Relaxed structures from a DFT study of C on N's site next to a vacancy of N in Si3N4 (P63/m); on the N site with 3 Si at a mean 1.74 Å and the N site with 3 Si at a mean 1.74 Å

They can include metastable forms, forms that only their symmetry keeps from distorting, and reference structures, such as a clean host or a free molecule. Many lattices were held, and may come from another functional. Learned potentials proposed many of the starting structures, and made any amorphous part.

A supercell with the defect (1 C, 94 N and 72 Si atoms, charge +1, net moment 1 μB), relaxed in HSE06:
167
Lattice="0 -13.173 0 11.4082 -6.5865 0 -3.8027 6.5865 11.6245" pbc="T T T"
N 8.623 -15.331 0.732
Si 5.391 -14.701 0.732
Si 10.024 -14.316 0.73
N 5.172 -12.982 0.735
N 1.39 -11.186 0.735
N 9.046 -10.943 0.731
Si 7.246 -10.562 0.728
Si -0.18 -10.462 0.742
Si 9.229 -9.019 0.731
N 7.555 -8.864 0.724
N 4.834 -8.775 0.723
N 0.007 -8.748 0.734
Si 1.606 -8.101 0.724
Si 6.228 -7.742 0.725
N 1.433 -6.382 0.72
N 5.163 -4.64 0.727
Si 3.592 -3.916 0.723
N 1.054 -2.185 0.726
N 3.807 -2.204 0.726
Si 2.446 -1.146 0.728
Si 8.994 -5.394 2.054
N 10.408 -17.564 2.17
Si 7.811 -15.834 2.183
N 6.228 -15.133 2.187
N 2.404 -13.373 2.183
N 9.963 -13.344 2.167
Si 5.141 -12.056 2.201
Si 2.21 -11.647 2.188
Si 9.854 -11.629 2.226
N 6.58 -11.075 2.202
N 3.802 -10.975 2.188
Si 4.016 -9.262 2.183
N 2.436 -8.553 2.178
N 10.053 -8.637 2.166
N 6.242 -6.794 2.166
Si 1.407 -5.443 2.174
Si 6.016 -5.063 2.177
N 0.029 -4.393 2.174
N 2.786 -4.406 2.178
N 7.594 -4.371 2.187
Si 0.279 -2.682 2.192
N 9.034 -6.378 3.537
N 8.621 -15.335 3.633
Si 5.395 -14.703 3.649
Si 10.018 -14.314 3.634
N 1.376 -11.195 3.638
N 8.985 -11.193 3.643
Si -0.209 -10.488 3.632
Si 7.39 -10.511 3.648
N -0.006 -8.766 3.62
N 4.832 -8.761 3.628
N 7.611 -8.796 3.6
Si 1.593 -8.105 3.63
Si 9.198 -8.1 3.592
Si 6.238 -7.744 3.627
N 1.408 -6.38 3.627
N 5.173 -4.633 3.627
Si 3.594 -3.917 3.634
N 1.033 -2.16 3.641
N 3.806 -2.204 3.638
Si 2.443 -1.145 3.641
N 5.188 -12.983 3.656
Si 8.991 -5.439 5.027
Si 5.177 -12.025 5.105
Si 2.213 -11.649 5.091
N 3.805 -10.974 5.09
N 6.585 -11.005 5.094
Si 4.017 -9.258 5.086
N 2.429 -8.557 5.08
N -1.411 -6.783 5.086
N 6.212 -6.797 5.077
Si 1.377 -5.43 5.081
Si -1.589 -5.06 5.103
Si 6.02 -5.071 5.077
N -0.001 -4.38 5.08
N 2.782 -4.414 5.083
N 7.61 -4.396 5.065
Si 0.208 -2.662 5.085
Si 7.817 -2.678 5.085
N -1.377 -1.956 5.057
N 6.231 -1.975 5.101
N 2.405 -0.202 5.093
N -1.02 2.174 5.071
N 8.624 -15.349 6.538
N 1.369 -11.213 6.542
N 8.977 -11.199 6.546
Si -0.215 -10.505 6.53
Si 7.392 -10.497 6.548
N -0.004 -8.787 6.53
N 4.821 -8.756 6.539
N 7.606 -8.783 6.531
Si 1.587 -8.11 6.531
Si 9.196 -8.104 6.517
Si -1.381 -7.741 6.537
Si 6.228 -7.742 6.535
N 1.391 -6.386 6.527
N 9.015 -6.38 6.5
N 5.179 -4.624 6.528
Si 3.593 -3.92 6.534
N 1.017 -2.166 6.539
Si 2.431 -1.157 6.543
N 5.215 -12.965 6.559
N 3.805 -2.204 6.554
Si 5.397 -1.519 6.56
Si 5.175 -12 8.017
N 3.791 -10.965 7.994
N 6.585 -10.987 8.005
Si 4.009 -9.253 7.992
N 2.424 -8.551 7.986
N -1.409 -6.788 7.99
N 6.198 -6.791 7.99
Si 1.36 -5.443 7.98
Si -1.599 -5.062 7.999
Si 6.021 -5.068 7.973
N -0.006 -4.386 7.992
N 2.781 -4.444 7.982
N 7.611 -4.398 7.988
Si 0.206 -2.671 7.988
Si 7.821 -2.682 7.987
N -1.382 -1.972 7.978
N 6.228 -2 8.011
N 2.422 -0.212 8.004
Si -2.418 1.146 7.964
Si 2.211 1.517 7.993
N -1.019 2.168 7.983
N -0.001 -8.792 9.44
Si 1.585 -8.114 9.437
Si -1.366 -7.735 9.439
Si 6.212 -7.731 9.447
N 1.37 -6.396 9.431
N 5.183 -4.619 9.435
Si 3.575 -3.964 9.433
N 1.016 -2.173 9.445
Si -2.216 -1.526 9.434
Si 2.432 -1.171 9.448
N -2.386 0.197 9.425
N 1.371 1.954 9.447
Si -0.21 2.668 9.434
N -2.769 4.414 9.436
Si 7.382 -10.493 9.463
N 4.813 -8.751 9.451
N 7.593 -8.771 9.462
N -2.439 -4.612 9.452
N 3.781 -2.256 9.476
Si 5.382 -1.613 9.486
C 5.209 0.192 9.583
N 6.605 -10.974 10.942
N 3.777 -10.944 10.941
Si 4.002 -9.237 10.906
N 2.422 -8.536 10.897
N -1.403 -6.788 10.898
N 6.157 -6.762 10.915
Si 1.328 -5.475 10.89
Si -1.6 -5.062 10.901
Si 6.056 -5.046 10.856
N 2.776 -4.51 10.886
N -0.008 -4.39 10.896
N 7.645 -4.413 10.896
Si 0.206 -2.677 10.892
N 6.255 -2.113 10.914
N -1.374 -1.97 10.891
N 2.447 -0.21 10.903
Si -2.387 1.13 10.883
Si 2.209 1.523 10.902
N -1.013 2.175 10.89
Si -3.515 3.881 10.887
Si 5.179 -11.955 11.126
